Relaxed structures: LaNi3GaB

One point defect at a time was put into LaNi3GaB: Ni-on-B antisite; B-on-Ni antisite; Ni-on-Ga antisite. The perfect cell has 36 atoms. Its lattice was held, and the atoms relaxed.

LaNi3GaB (P-31m), relaxed in r2SCAN:
{"group": "P-31m", "cell": {"a": 5.353, "c": 6.602}, "sites": [["B", "2d", "1/3", "2/3", 0.5], ["Ga", "2c", "1/3", "2/3", 0], ["La", "1a", 0, 0, 0], ["La", "1b", 0, 0, 0.5], ["Ni", "6k", 0, 0.4999, 0.299]]}

LaNi3GaB (started in P-31m), relaxed in PBEsol:
{"group": "P6/mmm", "cell": {"a": 5.311, "c": 6.573}, "sites": [["B", "2d", "1/3", "2/3", 0.5], ["Ga", "2c", "1/3", "2/3", 0], ["La", "1a", 0, 0, 0], ["La", "1b", 0, 0, 0.5], ["Ni", "6i", 0, 0.5, 0.2986]]}

A neutral Ni-on-B antisite in LaNi3GaB (P-31m), 36-atom cell, relaxed in r2SCAN:
{"group": "R32", "cell": {"a": 9.271, "c": 19.807}, "sites": [["B", "6c", 0, 0, 0.1686], ["B", "9e", 0, 0.3304, 0.5], ["Ga", "3a", 0, 0, 0], ["Ga", "6c", 0, 0, 0.3327], ["Ga", "9d", 0, 0.3143, 0], ["La", "9d", 0, 0.654, 0], ["La", "9e", 0, 0.6747, 0.5], ["Ni", "3b", 0, 0, 0.5], ["Ni", "18f", 0.002, 0.1832, 0.5772], ["Ni", "18f", 0.0024, 0.1656, 0.8986], ["Ni", "18f", 0.004, 0.1687, 0.7661]]}

A neutral Ni-on-B antisite in LaNi3GaB (P-31m), 36-atom cell, relaxed in PBEsol:
{"group": "R32", "cell": {"a": 9.2, "c": 19.719}, "sites": [["B", "6c", 0, 0, 0.1687], ["B", "9e", 0, 0.3282, 0.5], ["Ga", "3a", 0, 0, 0], ["Ga", "6c", 0, 0, 0.3317], ["Ga", "9d", 0, 0.3135, 0], ["La", "9d", 0, 0.6538, 0], ["La", "9e", 0, 0.6749, 0.5], ["Ni", "3b", 0, 0, 0.5], ["Ni", "18f", 0.0018, 0.1656, 0.8985], ["Ni", "18f", 0.0021, 0.1817, 0.5779], ["Ni", "18f", 0.0037, 0.1693, 0.7661]]}

A neutral B-on-Ni antisite in LaNi3GaB (P-31m), 36-atom cell, relaxed in r2SCAN:
36
Lattice="5.3529 0 6.6022 -2.6764 4.6357 6.6022 -2.6764 -4.6357 6.6022" pbc="T T T"
La 0.027 0 0.043
La -0.004 0 3.318
Ni -1.345 -2.321 4.637
Ni 2.672 0 4.61
Ni -1.345 2.321 4.637
Ga 0.019 -3.088 6.634
La -0.008 0 6.628
Ga 0.019 3.088 6.634
Ni -1.369 -2.334 8.556
Ni 1.372 -2.32 8.557
Ni -2.712 0 8.608
Ni 2.718 0 8.581
Ni -1.369 2.334 8.556
Ni 1.372 2.32 8.557
B 0.001 -3.14 9.795
La 0 0 9.849
B 0.001 3.14 9.795
B -2.679 -1.543 9.926
B 2.684 -1.54 9.914
B -2.679 1.543 9.926
B 2.684 1.54 9.914
Ni -1.308 -2.327 11.192
Ni 1.317 -2.326 11.196
Ni 2.656 0 11.24
Ni -1.308 2.327 11.192
Ni 1.317 2.326 11.196
Ni -2.658 0 11.291
Ga 0.012 -3.099 13.189
Ga 2.656 -1.545 13.196
La -0.006 0 13.221
Ga 2.656 1.545 13.196
Ga 0.012 3.099 13.189
Ni 1.342 -2.316 15.181
Ni 1.342 2.316 15.181
B -2.722 0 15.384
La -0.015 0 16.499

A neutral B-on-Ni antisite in LaNi3GaB (P-31m), 36-atom cell, relaxed in PBEsol:
36
Lattice="5.3114 0 6.5728 -2.6557 4.5998 6.5728 -2.6557 -4.5998 6.5728" pbc="T T T"
La 0.017 0 0.047
La 0.003 0 3.292
Ni -1.33 -2.301 4.621
Ni 2.652 0 4.606
Ni -1.33 2.301 4.621
La -0.012 0 6.608
Ni -1.358 -2.322 8.518
Ni 1.359 -2.317 8.522
Ni 2.694 0 8.54
Ni -1.358 2.322 8.518
Ni 1.359 2.317 8.522
Ni -2.689 0 8.559
B -0.001 -3.127 9.758
La 0.001 0 9.795
B -0.001 3.127 9.758
B -2.657 -1.529 9.879
B 2.662 -1.53 9.869
B -2.657 1.529 9.879
B 2.662 1.53 9.869
Ni -1.3 -2.313 11.146
Ni 1.305 -2.312 11.149
Ni -1.3 2.313 11.146
Ni 1.305 2.312 11.149
Ni -2.63 0 11.233
Ni 2.634 0 11.191
Ga 0.005 -3.07 13.136
Ga 2.637 -1.535 13.136
Ga 2.637 1.535 13.136
Ga 0.005 3.07 13.136
Ga -2.641 -1.521 13.183
La -0.003 0 13.179
Ga -2.641 1.521 13.183
Ni 1.332 -2.297 15.111
Ni 1.332 2.297 15.111
B -2.682 0 15.258
La -0.012 0 16.427

A neutral Ni-on-Ga antisite in LaNi3GaB (P-31m), 36-atom cell, relaxed in r2SCAN:
{"group": "R32", "cell": {"a": 9.271, "c": 19.807}, "sites": [["B", "3a", 0, 0, 0], ["B", "6c", 0, 0, 0.3347], ["B", "9d", 0, 0.3338, 0], ["Ga", "6c", 0, 0, 0.1667], ["Ga", "9e", 0, 0.353, 0.5], ["La", "9d", 0, 0.6681, 0], ["La", "9e", 0, 0.6996, 0.5], ["Ni", "3b", 0, 0, 0.5], ["Ni", "18f", 0.0001, 0.1674, 0.5995], ["Ni", "18f", 0.0004, 0.1661, 0.7332], ["Ni", "18f", 0.0004, 0.1666, 0.9334]]}

A neutral Ni-on-Ga antisite in LaNi3GaB (P-31m), 36-atom cell, relaxed in PBEsol:
{"group": "R32", "cell": {"a": 9.2, "c": 19.719}, "sites": [["B", "3a", 0, 0, 0], ["B", "6c", 0, 0, 0.3349], ["B", "9d", 0, 0.334, 0], ["Ga", "6c", 0, 0, 0.1667], ["Ga", "9e", 0, 0.3513, 0.5], ["La", "9d", 0, 0.6676, 0], ["La", "9e", 0, 0.6976, 0.5], ["Ni", "3b", 0, 0, 0.5], ["Ni", "18f", 0, 0.1674, 0.599], ["Ni", "18f", 0.0004, 0.166, 0.7333], ["Ni", "18f", 0.0006, 0.1668, 0.9332]]}
